Relaxed structures: amorphous SiO2/HfO2 with an oxide layer of 75% Na and 25% B

Each slab has the added oxide between SiO2 below and HfO2 above. Learned potentials melted, quenched and relaxed it. DFT then relaxed only its middle, for up to 12 steps.

A slab (B2Hf24Na6O102Si24), relaxed in r2SCAN:
158
Lattice="10.5 0 0 0 10.5 0 0 0 28" pbc="T T F"
O 5.676 0.878 5.111
O 5.989 3.707 5.243
O 4.788 8.552 5.326
O 7.83 5.786 5.518
O 5.156 6.067 5.873
Si 5.198 10.013 5.93
Si 5.959 2.256 5.993
Si 6.423 5.077 6.019
O -0.001 6.681 5.965
O 2.629 6.923 6.005
Si 4.192 7.309 6.233
O 2.158 2.069 6.387
O 1.403 4.589 6.382
Si 8.938 6.659 6.373
O 8.448 8.192 6.366
O 8.978 0.225 6.601
O 7.445 2.252 6.616
O 3.774 10.405 6.599
Si 1.363 6.176 6.705
O 10.113 2.678 6.909
O 6.44 9.789 6.951
O 4.737 2.256 7.093
Si 1.163 3.161 7.069
Si 3.377 1.341 7.183
Si 8.837 1.728 7.213
Si 8.029 9.513 7.159
O 6.666 4.734 7.613
O 4.245 7.67 7.83
O 8.926 6.031 7.883
O 1.363 6.406 8.333
O 6.693 7.176 8.454
O 1.645 3.34 8.624
Si 7.486 5.762 8.567
O 2.813 1.052 8.68
O 8.643 1.626 8.821
O 8.263 9.516 8.769
Si 5.213 7.354 9.071
Si 8.343 0.32 9.718
Si 2.422 2.372 9.659
O 4.891 5.812 9.787
Si 1.395 7.126 9.784
O 0.418 8.44 9.816
O 3.643 3.392 9.87
O 7.816 5.368 10.098
O 5.173 8.413 10.264
O 5.992 3.422 10.391
O 2.787 7.664 10.433
O 7.008 0.805 10.539
Si 4.668 4.382 10.538
Na 2.061 10.113 10.52
O 9.569 0.052 10.731
O 0.868 5.924 10.71
O 1.866 1.796 11.003
Si 6.87 2.302 11.13
Si 9.963 8.956 11.081
O 8.342 3.039 11.248
Si 4.013 8.247 11.446
Si 8.211 4.682 11.485
O 8.757 8.072 11.467
Na 10.445 2.023 12.037
O 4.185 4.479 12.146
O 3.634 9.627 12.096
Si 0.551 5.623 12.249
O 9.524 5.108 12.264
O 0.563 9.28 12.281
Na 3.842 1.227 12.583
O 6.991 4.745 12.62
O 4.506 7.192 12.56
O 6.278 2.184 12.654
O 1.469 4.348 12.681
O 0.856 6.85 13.213
Na 7.716 8.894 13.224
Si 2.958 4.198 13.303
Si 6.866 3.378 13.622
Si 0.532 8.4 13.658
Hf 5.36 5.939 13.866
O 3.11 2.78 14.014
O 8.355 3.03 14.101
O 6.816 7.162 14.225
O 3.289 5.383 14.358
O 9.622 8.462 14.438
Na 3.742 9.244 14.562
O 5.871 3.928 14.721
O 8.428 0.801 14.757
O 1.521 8.864 14.837
B 8.744 2.096 15.054
O 4.6 0.788 15.402
B 8.402 10.315 15.761
O 5.066 6.291 15.853
O 7.229 9.606 15.866
Hf 3.44 2.271 16.035
O 9.383 2.546 16.14
Hf 6.903 7.457 16.194
Hf 0 8.455 16.356
O 1.696 1.437 16.498
O 1.946 4.049 16.529
O 7.668 5.287 16.524
Hf 3.19 5.637 16.508
O 9.428 10.178 16.615
O 1.557 6.939 16.773
O 8.872 7.396 16.78
O 5.096 8.665 16.785
O 4.396 3.894 16.992
Hf 5.621 0.21 17.129
O 6.759 1.893 17.116
Hf 6.416 3.869 17.119
Hf 0.357 3.103 17.298
O 3.884 1.149 17.851
O 0.958 9.311 18.009
Hf 1.977 0.495 18.303
O 6.75 7.003 18.292
Na 8.616 1.121 18.389
Hf 8.642 5.963 18.352
O 3.538 6.49 18.358
O 10.051 4.425 18.567
O 0.427 1.728 18.66
Hf 5.08 7.969 18.66
Hf 1.697 7.462 18.755
O 6.359 9.696 18.808
O 7.048 4.379 18.893
O 10.294 7.123 18.887
O 3.271 9.178 18.972
O 1.61 0.547 20.533
O 5.11 0.55 20.533
O 8.603 0.551 20.534
O 1.611 5.796 20.532
O 5.109 5.8 20.532
O 8.602 5.801 20.532
O 1.615 3.271 20.724
O 5.115 3.273 20.729
O 8.614 3.275 20.73
O 1.616 8.521 20.725
O 5.116 8.524 20.73
O 8.614 8.525 20.73
Hf 3.365 4.388 21.016
Hf 6.863 4.391 21.019
Hf 10.365 4.387 21.016
Hf 3.366 9.638 21.018
Hf 6.864 9.641 21.021
Hf 10.365 9.637 21.017
Hf 1.615 1.801 22.116
Hf 5.115 1.803 22.119
Hf 8.614 1.804 22.119
Hf 1.615 7.051 22.115
Hf 5.115 7.051 22.118
Hf 8.614 7.054 22.117
O 3.365 0.508 22.489
O 6.86 0.511 22.493
O 10.362 0.508 22.486
O 3.363 2.95 22.543
O 10.367 2.949 22.543
O 6.866 2.953 22.545
O 3.364 5.757 22.488
O 6.86 5.761 22.491
O 10.362 5.758 22.484
O 3.364 8.199 22.543
O 6.866 8.202 22.545
O 10.367 8.199 22.542

A slab (B2Hf24Na6O102Si24), relaxed in r2SCAN:
158
Lattice="10.5 0 0 0 10.5 0 0 0 28" pbc="T T F"
O 1.223 1.496 5.203
O 0.797 4.043 5.196
O 8.543 4.627 5.172
O 10.306 6.548 5.194
O 5.775 4.204 5.433
O 3.434 2.932 5.488
O 0.224 9.252 5.532
Si 10.056 5 5.677
Si 1.808 2.898 5.812
Si 1.114 0.074 5.985
Si 7.151 4.893 5.996
O 6.842 6.506 6.028
O 2.092 7.518 6.024
O 2.669 10.062 6.038
Si 0.482 7.724 6.076
O 4.549 8.046 6.334
Si 4.738 3.371 6.39
Si 3.081 8.616 6.672
Si 5.918 7.465 6.965
O 5.706 2.26 7.161
O 10.038 4.964 7.308
O 0.391 0.531 7.353
O 1.788 3.089 7.45
O 7.397 4.171 7.443
O 6.677 8.809 7.447
O 8.363 1.619 7.538
O 4.088 4.281 7.587
O 0.072 7.45 7.652
Si 7.131 2.637 7.928
Si 9.507 0.617 8.16
O 2.691 8.867 8.237
Si 2.647 4.184 8.322
O 1.87 5.605 8.312
Si 0.286 5.98 8.332
O 5.611 6.534 8.258
O 8.942 9.605 8.265
Si 7.537 9.067 8.793
O 4.554 1.514 9.516
O 6.962 2.717 9.54
O 6.869 10.345 9.49
O 9.787 1.227 9.629
Si 6.245 6.409 9.731
O 2.688 3.533 9.784
O 10.186 5.95 9.789
O 7.498 7.683 9.833
Si 2.939 9.283 9.777
O 4.538 9.532 9.986
O 2.141 0.164 10.122
Si 5.479 0.337 10.13
O 6.997 5.073 10.075
Si 3.937 2.72 10.419
B 6.493 3.772 10.478
O 5.034 3.848 10.608
O 9.591 3.625 10.848
O 5.176 6.828 10.856
Si 9.792 2.04 11.004
O 2.528 8.246 10.983
Si 10.084 5.159 11.217
O 5.972 0.805 11.615
Si 2.076 0.896 11.577
Si 8.351 7.613 11.607
O 0.694 1.686 11.742
O 3.274 1.996 11.732
O 9.318 8.803 11.675
O 6.94 3.408 11.837
O 8.82 6.073 11.867
O 8.648 1.462 12.061
O 0.844 5.116 12.121
Si 7.041 1.866 12.251
Na 2.968 5.307 12.42
Si 5.392 7.309 12.41
O 6.971 7.745 12.501
Si 2.898 8.694 12.54
O 4.549 8.714 12.58
O 2.288 10.217 12.693
O 4.897 6.21 13.441
Na 10.47 9.511 13.524
Na 7.596 4.947 13.597
O 2.412 7.761 13.73
O 6.872 1.644 13.832
Na 0.93 3.704 13.833
Na 6.157 9.848 13.775
O 0.296 1.278 14.371
Hf 8.732 1.62 14.623
O 9.29 3.631 14.629
O 2.639 5.011 14.852
O 8.76 10.146 15.142
Hf 3.615 6.774 15.197
O 5.184 8.178 15.394
B 0.708 1.4 15.651
O 1.061 2.632 16.18
O 8.2 2.236 16.409
O 4 2.62 16.485
O 0.523 0.416 16.601
Hf 9.499 4.026 16.621
O 4.438 5.37 16.635
Na 6.011 3.739 16.683
Hf 2.698 4.075 16.671
O 7.871 5.121 16.737
O 0.699 5.133 16.816
Hf 6.02 9.067 16.948
O 2.837 7.303 17.04
O 7.946 7.994 17.032
Hf 9.308 9.56 17.027
O 4.704 10.389 17.424
O 0.119 8.18 17.511
O 7.437 10.427 17.564
Hf 4.109 1.569 18.214
Hf 7.635 6.421 18.247
Hf 0.845 6.548 18.214
O 9.673 2.856 18.335
Hf 4.276 6.467 18.316
Hf 0.898 1.546 18.387
Hf 7.91 1.674 18.369
O 2.395 2.866 18.443
O 5.78 7.823 18.419
O 6.032 2.227 18.49
O 9.595 0.213 18.786
O 2.439 0.307 18.849
O 5.998 5.327 18.827
O 2.563 5.452 18.809
O 9.504 5.73 18.784
O 4.263 1.349 20.446
O 7.768 1.349 20.446
O 0.756 1.353 20.451
O 0.766 6.605 20.46
O 4.272 6.604 20.451
O 7.767 6.602 20.455
O 0.763 4.079 20.649
O 4.266 4.076 20.637
O 7.766 4.075 20.646
O 4.262 9.324 20.645
O 7.766 9.322 20.647
O 0.761 9.324 20.652
Hf 2.517 5.195 20.935
Hf 6.016 5.193 20.934
Hf 9.514 5.194 20.941
Hf 2.512 10.441 20.934
Hf 6.015 10.438 20.928
Hf 9.512 10.442 20.935
Hf 0.762 2.606 22.035
Hf 4.264 2.606 22.028
Hf 7.763 2.602 22.032
Hf 0.763 7.857 22.045
Hf 4.265 7.855 22.038
Hf 7.764 7.854 22.042
O 2.512 1.314 22.402
O 6.015 1.31 22.398
O 9.51 1.311 22.408
O 2.522 6.563 22.41
O 6.015 6.56 22.411
O 9.513 6.562 22.417
O 2.517 3.754 22.457
O 6.011 3.752 22.458
O 9.512 3.753 22.465
O 2.513 9.006 22.465
O 6.014 9.004 22.461
O 9.512 9.005 22.47

A slab (B2Hf24Na6O102Si24), relaxed in r2SCAN:
158
Lattice="10.5 0 0 0 10.5 0 0 0 28" pbc="T T F"
O 5.078 5.465 5.114
O 4.267 8.167 5.06
O 4.216 2.88 5.188
O 3.462 0.288 5.303
O 9.48 2.924 5.5
O 1.594 2.156 5.582
O 6.843 3.628 5.552
Si 5.203 6.975 5.739
O 1.657 8.867 5.699
Si 5.261 3.991 5.814
O 6.788 7.422 5.842
Si 3.259 9.254 5.81
O 10.28 0.239 5.935
Si 3.172 1.799 5.859
O 8.656 5.58 6.023
Si 0.085 1.847 6.131
Si 8.335 3.964 6.127
O 9.494 8.159 6.071
Si 0.212 9.227 6.422
Si 8.275 7.118 6.503
O 4.516 6.729 7.179
O 4.916 3.97 7.426
O 3.715 9.208 7.381
O 3.427 1.845 7.47
O 0.013 2.103 7.733
O 8.313 3.641 7.708
O 0.502 9.185 8.041
O 8.092 7.309 8.123
O 8.35 9.94 8.111
Si 3.869 7.798 8.178
Si 4.4 2.756 8.399
Si 9.313 2.744 8.601
O 2.362 7.375 8.606
Si 9.171 8.768 8.656
O 5.733 1.923 8.794
Na 1.583 0.485 9.004
O 4.967 8.134 9.327
O 8.326 1.672 9.381
Na 7.138 5.87 9.517
O 3.557 3.338 9.64
O 0.589 5.839 9.616
O 9.991 3.466 9.831
Si 6.811 1.364 9.886
Si 1.841 6.772 9.998
O 9.517 8.387 10.199
O 6.453 10.304 10.328
O 3.037 5.809 10.584
Si 5.622 8.893 10.605
Si 0.006 4.779 10.718
O 0.542 0.011 10.868
Si 2.912 4.209 10.88
O 8.826 5.303 10.889
O 1.479 7.945 11.033
O 6.699 2.406 11.168
O 1.378 3.855 11.168
Si 0.198 9.002 11.199
O 6.471 7.64 11.292
Na 9.866 1.748 11.433
O 4.364 9.296 11.522
O 6.452 4.973 12.082
B 9.173 5.909 12.081
O 3.995 1.31 12.229
O 3.782 3.914 12.193
O 0.007 5.644 12.263
Si 6.812 3.401 12.453
Si 6.714 6.557 12.526
Si 3.861 10.265 12.719
O 10.291 8.852 12.781
O 8.307 6.575 12.896
Si 4.122 2.658 13.137
O 2.34 9.939 13.075
O 8.254 3.156 13.161
O 5.707 2.858 13.53
O 10.019 1.324 13.713
Na 1.326 6.939 13.667
O 5.798 6.999 13.765
O 4.826 10.006 13.985
Hf 0.644 10.195 13.983
Si 9.232 2.59 14.397
O 3.248 2.564 14.453
O 10.237 3.771 14.779
Na 6.343 1.085 14.986
Hf 5.089 8.314 15.056
O 1.942 5.563 15.422
O 3.148 8.114 15.535
O 0.509 8.663 15.457
O 1.773 0.426 15.591
O 8.396 2.079 15.69
O 6.484 9.434 15.946
B 9.828 8.331 16.092
Hf 2.962 1.92 16.303
Hf 0.528 4.573 16.408
O 9.499 7.045 16.388
O 9.042 9.432 16.376
O 4.925 1.523 16.637
Hf 3.188 6.21 16.812
O 5.162 7.151 16.799
Hf 2.086 9.355 16.969
O 1.489 3.021 17.071
O 4.167 4.452 17.078
Si 7.591 9.507 17.106
O 9.031 4.404 17.282
O 2.998 0.403 17.829
Hf 8.353 2.433 17.767
O 7.361 0.418 17.874
O 1.48 5.805 17.934
Hf 8.462 6.213 17.952
O 2.967 7.893 18.145
O 7.441 8.183 18.061
O 0.616 8.893 18.292
Hf 5.241 0.959 18.463
O 6.576 2.802 18.495
Hf 5.166 4.255 18.745
O 6.662 5.749 18.662
Hf 5.475 7.594 18.721
O 5.039 9.512 19.139
Na 1.405 1.879 19.201
O 9.573 2.306 19.197
Hf 1.25 7.316 19.225
O 4.178 2.508 19.275
O 4.225 6.039 19.3
O 9.809 6.329 19.301
O 2.693 0.747 20.911
O 7.942 0.744 20.912
O 2.692 4.245 20.913
O 7.94 4.247 20.913
O 2.692 7.746 20.911
O 7.943 7.742 20.911
O 5.22 0.747 21.112
O 10.472 0.743 21.111
O 5.22 4.249 21.111
O 10.47 4.241 21.112
O 5.221 7.747 21.11
O 10.471 7.744 21.109
Hf 4.11 2.497 21.396
Hf 9.359 2.492 21.397
Hf 4.109 5.998 21.396
Hf 9.36 5.993 21.396
Hf 4.11 9.496 21.396
Hf 9.361 9.495 21.396
Hf 1.448 0.742 22.499
Hf 6.695 0.745 22.499
Hf 1.446 4.241 22.499
Hf 6.695 4.246 22.5
Hf 1.445 7.742 22.498
Hf 6.698 7.745 22.498
O 0.302 2.492 22.924
O 2.744 2.494 22.869
O 5.55 2.498 22.924
O 7.99 2.494 22.868
O 0.303 5.993 22.921
O 2.744 5.996 22.87
O 5.553 5.999 22.923
O 7.994 5.997 22.871
O 0.302 9.493 22.923
O 2.744 9.494 22.869
O 5.552 9.495 22.923
O 7.992 9.497 22.868

A slab (B2Hf24Na6O102Si24), relaxed in r2SCAN:
158
Lattice="10.5 0 0 0 10.5 0 0 0 28" pbc="T T F"
O 6.141 0.869 5.165
O 5.346 5.989 5.343
O 4.824 8.987 5.286
O 6.362 3.542 5.391
O 8.602 1.873 5.452
O 3.577 0.885 5.785
Si 7.016 2.098 5.792
Si 4.957 0.007 5.893
O 0.947 1.643 5.926
O 10.083 3.88 5.915
O 1.465 5.712 6.019
O 9.335 6.486 5.976
Si 5.143 7.518 5.953
Si 9.977 2.309 6.261
Si 5.979 4.816 6.321
O 6.708 7.78 6.433
Si 10.425 5.354 6.471
Si 2.174 0.802 6.606
O 1.809 9.721 6.577
O 3.753 7.246 6.816
Si 7.979 6.825 6.851
O 7.331 5.355 7.04
Si 2.366 6.455 7.17
O 6.782 2.084 7.404
O 5.356 10.391 7.49
O 5.014 4.557 7.602
O 1.222 7.476 7.715
O 9.706 1.882 7.807
Si 1.21 9.049 7.925
O 10.347 5.186 8.086
O 2.41 1.189 8.202
O 8.545 7.534 8.171
O 10.334 9.829 8.2
Si 6.513 0.741 8.261
O 2.702 5.34 8.297
O 7.905 10.429 8.28
Si 9.359 0.531 8.641
Si 4.13 4.897 8.918
O 2.1 9.436 9.278
Si 2.376 0.496 9.66
O 6.101 1.332 9.703
O 4.187 3.419 9.688
Si 0.085 5.135 9.679
Si 8.259 7.054 9.731
O 6.854 6.251 9.777
O 4.402 6.067 9.975
O 0.077 3.562 10.1
O 9.317 1.117 10.164
O 9.285 5.91 10.281
O 3.756 0.826 10.411
Si 4.787 2.067 10.369
O 1.326 5.923 10.35
O 1.288 1.223 10.606
Si 10.47 2.123 10.813
O 8.148 8.27 10.794
Si 5.699 6.245 10.921
Na 7.483 1.099 11.737
O 5.362 2.4 11.843
O 5.819 7.595 11.779
O 5.835 4.953 11.875
Si 1.397 6.481 11.908
O 9.979 2.334 12.319
O 0.492 7.685 12.26
Si 7.34 8.085 12.264
O 2.922 6.428 12.606
Si 5.186 3.759 12.748
O 1.03 5.013 12.744
Na 9.292 5.453 12.756
O 7.127 9.586 12.85
O 3.586 3.896 12.982
O 8.009 7.093 13.27
Si 2.52 5.051 13.461
B 10.311 2.802 13.602
Na 10.351 9.251 13.636
O 7.51 1.287 13.986
O 1.063 2.509 14.115
O 5.945 3.61 14.135
O 9.35 3.549 14.23
Si 7.301 10.223 14.386
O 10.295 0.705 14.842
B 1.036 1.265 14.81
O 2.488 5.085 15.03
Hf 7.614 2.977 15.076
Na 4.476 8.357 15.092
O 8.554 9.54 15.124
O 2.176 0.675 15.24
Na 3.49 2.688 15.18
O 5.98 10.083 15.295
Na 8.77 7.215 15.454
O 7.26 4.187 16.616
Hf 9.406 0.273 16.72
O 7.689 1.684 16.669
O 0.876 6.695 16.801
O 7.079 6.989 16.837
O 4.239 4.228 16.924
O 4.138 6.794 16.894
O 4.128 1.498 17.032
Hf 2.495 5.547 17.029
O 3.976 9.524 16.957
O 0.563 1.603 17.055
O 0.321 9.476 17.218
Hf 5.771 0.108 17.314
Hf 2.288 0.239 17.331
Hf 5.827 5.46 17.366
O 7.838 9.769 17.635
O 2.099 3.949 18.206
O 9.342 3.983 18.428
Hf 0.668 7.848 18.401
Hf 4.122 2.872 18.476
Hf 7.666 2.905 18.467
Hf 7.449 8.016 18.487
Hf 4.001 8.117 18.502
Hf 0.419 2.84 18.586
O 2.274 9.197 18.726
O 5.698 9.212 18.749
O 5.918 4.016 18.822
O 9.25 1.428 18.924
O 5.892 1.49 18.881
O 2.398 6.641 18.922
O 9.301 7.216 18.889
O 2.382 1.485 18.97
O 5.764 6.694 19.01
O 0.57 2.635 20.621
O 4.063 2.638 20.619
O 7.571 2.635 20.618
O 0.569 7.884 20.616
O 4.064 7.887 20.616
O 7.571 7.885 20.613
O 0.573 0.108 20.811
O 4.071 0.112 20.81
O 7.573 0.11 20.812
O 0.574 5.357 20.812
O 4.071 5.361 20.811
O 7.573 5.359 20.805
Hf 2.321 1.229 21.103
Hf 5.823 1.227 21.102
Hf 9.323 1.226 21.103
Hf 2.321 6.478 21.102
Hf 5.824 6.477 21.097
Hf 9.324 6.476 21.099
Hf 0.573 3.892 22.205
Hf 4.072 3.894 22.202
Hf 7.574 3.893 22.198
Hf 0.572 9.14 22.201
Hf 4.071 9.143 22.2
Hf 7.573 9.139 22.199
O 2.321 2.602 22.575
O 5.821 2.602 22.57
O 9.323 2.599 22.574
O 2.324 5.044 22.632
O 5.825 5.043 22.626
O 9.321 5.042 22.628
O 9.321 7.848 22.568
O 2.319 7.851 22.571
O 5.822 7.851 22.565
O 2.323 10.293 22.63
O 5.822 10.291 22.628
O 9.323 10.29 22.63

A slab (B2Hf24Na6O102Si24), relaxed in r2SCAN:
158
Lattice="10.5 0 0 0 10.5 0 0 0 28" pbc="T T F"
O 4.432 2.27 5.124
O 1.666 3.479 5.241
O 6.175 0.134 5.409
O 7.003 2.709 5.542
O 9.395 3.806 5.468
O 8.606 9.774 5.793
Si 5.783 1.675 5.851
Si 3.135 2.977 5.857
O 7.207 5.324 6.084
O 6.801 7.912 6.066
O 0.163 8.031 6.116
Si 0.353 3.848 6.192
Si 7.929 3.869 6.195
Si 7.053 9.508 6.236
O 0.58 0.2 6.349
O 3.737 4.37 6.422
Si 10.016 9.482 6.532
O 2.503 6.864 6.569
O 0.433 5.36 6.809
O 2.725 1.775 6.862
Si 6.63 6.561 6.971
Si 0.928 6.899 7.022
Si 3.577 5.791 7.168
O 0.365 2.667 7.339
O 5.041 6.431 7.26
Si 1.262 1.297 7.352
O 5.627 1.62 7.486
O 8.175 3.65 7.781
O 6.676 9.743 7.808
O 9.646 9.429 8.101
O 7.392 6.573 8.416
Si 6.426 0.661 8.543
O 2.892 5.455 8.599
O 0.65 7.372 8.577
O 1.536 0.612 8.781
O 7.923 1.244 8.806
Si 8.058 2.818 9.188
Na 0.588 4.519 9.168
Si 10.19 8.524 9.324
O 5.646 0.552 9.907
Si 8.073 6.515 9.901
O 6.854 3.582 9.983
Si 3.287 4.784 10.005
O 3.046 3.178 10.058
O 8.911 7.879 10.08
O 9.35 2.926 10.182
O 9.209 5.373 10.24
O 4.795 5.151 10.251
O 3.077 9.598 10.336
Si 1.718 10.47 10.256
O 0.473 9.417 10.407
O 2.157 5.446 10.933
Si 6.134 4.672 10.968
O 6.955 6.106 10.994
O 1.763 1.249 11.25
Si 9.327 4.115 11.324
Si 2.981 2.303 11.487
Si 5.697 0.659 11.571
O 4.365 1.621 11.838
Si 3.627 9.097 11.808
O 0.263 4.154 11.983
O 5.146 9.655 12.023
O 7.049 1.11 12.19
O 3.606 7.522 12.155
Si 1.711 4.767 12.341
O 5.814 4.061 12.418
O 8.315 3.946 12.539
O 2.626 3.443 12.608
O 2.539 9.611 12.905
O 1.701 5.844 13.494
Na 5.523 7.732 13.536
Na 8.946 1.623 13.567
Si 6.997 4.052 13.571
Hf 2.268 7.849 13.811
O 6.858 5.605 14.061
O 9.235 6.638 14.282
O 0.159 0.174 14.408
O 7.102 3.057 14.794
Na 9.045 9.354 14.866
Si 7.757 6.551 15.011
O 3.704 7.773 15.017
O 0.31 2.461 15.097
O 0.611 7.87 15.083
O 7.114 8.03 15.123
B 0.596 1.107 15.211
Na 1.242 4.569 15.232
B 10.225 6.814 15.223
O 10.287 6.137 16.382
O 1.276 0.872 16.529
O 7.888 6.133 16.547
O 5.709 1.467 16.807
Na 3.73 2.454 16.8
O 9.052 3.788 16.783
O 8.892 1.153 16.856
Hf 7.4 2.534 16.92
O 5.436 6.464 16.923
O 1.904 3.6 17.015
O 2.14 6.415 17.019
Hf 3.791 7.623 17.042
O 9.056 8.675 17.092
Hf 0.159 2.672 17.207
Hf 7.021 7.958 17.319
O 5.205 9.082 17.346
Hf 0.536 7.915 17.412
O 2.34 8.998 17.46
O 7.062 4.087 18.23
Hf 8.981 5.28 18.204
Hf 1.844 0.19 18.405
Hf 5.603 0.285 18.401
O 3.919 4.096 18.475
Hf 2.086 5.008 18.453
Hf 5.462 5.266 18.542
Hf 8.988 10.395 18.458
O 0.149 4.178 18.687
O 7.229 9.456 18.686
O 3.689 1.005 18.784
O 0.267 9.424 18.778
O 0.223 1.442 18.89
O 7.305 1.464 18.876
O 0.103 6.689 18.888
O 7.283 6.668 18.91
O 3.799 6.706 18.955
O 1.985 0.241 20.557
O 5.486 0.245 20.557
O 8.993 0.241 20.558
O 1.984 5.491 20.558
O 5.483 5.494 20.556
O 8.992 5.493 20.558
O 1.984 2.77 20.754
O 5.481 2.772 20.75
O 8.982 2.77 20.755
O 1.981 8.019 20.757
O 5.481 8.021 20.754
O 8.978 8.019 20.756
Hf 0.233 1.656 21.041
Hf 3.732 1.658 21.041
Hf 7.231 1.66 21.042
Hf 0.23 6.907 21.044
Hf 3.73 6.909 21.043
Hf 7.229 6.908 21.044
Hf 1.984 4.243 22.142
Hf 5.482 4.244 22.141
Hf 8.985 4.243 22.142
Hf 1.982 9.494 22.143
Hf 5.482 9.494 22.142
Hf 8.982 9.493 22.143
O 0.234 0.287 22.515
O 3.731 0.289 22.514
O 7.234 0.288 22.512
O 0.234 5.538 22.517
O 3.732 5.539 22.515
O 7.233 5.537 22.513
O 0.233 3.097 22.565
O 3.734 3.097 22.567
O 7.23 3.098 22.567
O 0.229 8.347 22.567
O 3.732 8.349 22.568
O 7.228 8.347 22.57

A slab (B2Hf24Na6O102Si24), relaxed in r2SCAN:
158
Lattice="10.5 0 0 0 10.5 0 0 0 28" pbc="T T F"
O 7.487 4.775 5.048
O 4.785 4.361 5.157
O 6.222 2.207 5.32
O 2.153 3.563 5.517
O 9.976 4.324 5.481
O 9.567 6.902 5.513
Si 6.265 3.812 5.606
O 1.538 8.068 5.733
O 0.274 1.742 5.807
Si 8.825 5.439 5.811
O 9.984 9.557 5.902
O 6.051 10.086 5.88
O 8.296 1.01 5.974
Si 3.409 4.463 6.04
Si 0.625 3.317 6.051
O 2.889 5.972 6.062
O 4.306 8.141 6.137
Si 6.728 1.001 6.304
Si 10.488 8.053 6.251
Si 9.77 0.587 6.395
Si 2.859 7.511 6.502
Si 5.507 8.925 6.883
O 6.395 3.799 7.227
O 8.242 5.737 7.297
O 6.797 7.999 7.321
O 0.604 3.731 7.606
O 3.838 4.085 7.574
O 6.477 1.127 7.932
O 0.049 7.833 7.903
O 9.853 0.628 8.002
Si 7.15 6.618 8.114
O 2.609 7.785 8.085
Si 5.287 4.387 8.236
O 4.895 9.647 8.202
O 5.663 5.964 8.302
Si 5.754 0.168 9.048
Si 1.251 7.831 9.096
O 1.31 1.679 9.232
Si 1.127 3.307 9.167
Si 0.195 0.495 9.354
O 7.758 7.328 9.451
O 5.687 3.661 9.61
O 0.54 6.393 9.583
O 0.881 9.532 9.599
O 4.803 1.15 9.919
O 2.54 3.742 9.943
O 6.325 9.569 10.108
O 10.49 3.946 10.157
Na 3.03 10.067 10.37
O 9.733 1.053 10.559
Si 5.619 2.401 10.609
O 2.256 7.732 10.614
Si 7.389 8.432 10.581
Si 10.459 5.474 10.735
O 7.076 1.659 10.908
O 8.497 9.52 11.099
O 9 5.846 11.272
Si 8.374 0.676 11.352
Si 3.181 3.825 11.462
O 4.616 3.01 11.725
O 3.457 5.419 11.704
Si 2.347 6.64 11.822
O 6.978 7.488 11.835
O 0.962 5.733 12.014
O 2.298 0.359 12.302
Na 0.436 9.577 12.343
Si 8.055 6.408 12.47
O 2.244 3.111 12.593
O 8.498 0.857 12.927
O 7.328 5.045 12.964
O 2.547 7.473 13.196
Si 2.405 1.575 13.333
O 8.899 7.191 13.582
Na 3.655 9.608 13.76
Na 0.75 4.084 14.192
B 7.31 4.526 14.241
O 3.686 1.496 14.267
O 1.048 1.619 14.313
O 7.417 3.171 14.417
O 0.006 9.656 14.62
Hf 7.998 1.313 14.767
Na 4.807 3.372 14.772
Hf 2.265 7.053 15.169
O 7.116 5.365 15.264
Hf 9.307 8.083 15.336
Si 0.474 0.534 15.429
O 3.578 5.627 15.363
O 0.379 6.304 15.442
O 7.826 9.585 15.368
O 6.223 0.744 15.497
O 9.593 1.314 15.898
O 2.869 8.747 15.87
B 6.58 9.961 15.871
Na 3.94 0.548 16.314
O 1.533 0.288 16.637
O 5.747 9.226 16.617
O 0.008 8.496 16.892
O 5.461 4.121 16.991
O 8.21 7.271 16.976
O 2.005 4.152 17.094
O 9.095 4.434 17.132
Hf 7.209 5.469 17.231
Hf 3.784 5.38 17.36
Hf 0.381 5.544 17.493
O 2.22 6.823 17.483
Hf 1.87 9.053 17.738
O 5.44 6.624 17.869
O 3.831 1.863 18.211
O 7.318 1.944 18.196
O 0.232 1.84 18.451
Hf 9.074 2.894 18.55
Hf 5.52 8.524 18.465
Hf 1.984 2.759 18.589
Hf 5.559 2.846 18.572
Hf 9.251 8.378 18.576
O 10.161 6.704 18.842
O 3.708 9.34 18.779
O 7.23 4.412 19.012
O 7.328 9.225 18.991
O 0.372 4.229 19.072
O 3.784 4.298 19.068
O 0.337 9.543 19.064
O 2.034 3.06 20.671
O 5.536 3.056 20.669
O 9.031 3.058 20.668
O 2.038 8.309 20.675
O 5.531 8.308 20.669
O 9.033 8.307 20.671
O 2.033 0.337 20.867
O 5.531 0.336 20.868
O 9.033 0.334 20.865
O 2.034 5.588 20.865
O 5.534 5.585 20.863
O 9.034 5.586 20.865
Hf 0.283 4.474 21.153
Hf 3.783 4.473 21.151
Hf 7.283 4.473 21.152
Hf 0.283 9.724 21.156
Hf 3.782 9.722 21.157
Hf 7.281 9.723 21.153
Hf 2.033 1.81 22.255
Hf 5.533 1.81 22.256
Hf 9.032 1.811 22.253
Hf 2.035 7.058 22.257
Hf 5.534 7.059 22.253
Hf 9.034 7.059 22.256
O 0.28 3.106 22.626
O 3.784 3.105 22.627
O 7.283 3.107 22.629
O 0.282 8.355 22.631
O 3.786 8.354 22.633
O 7.28 8.356 22.628
O 0.282 0.665 22.68
O 3.781 0.663 22.682
O 7.283 0.664 22.678
O 0.284 5.914 22.68
O 3.785 5.912 22.678
O 7.284 5.914 22.677
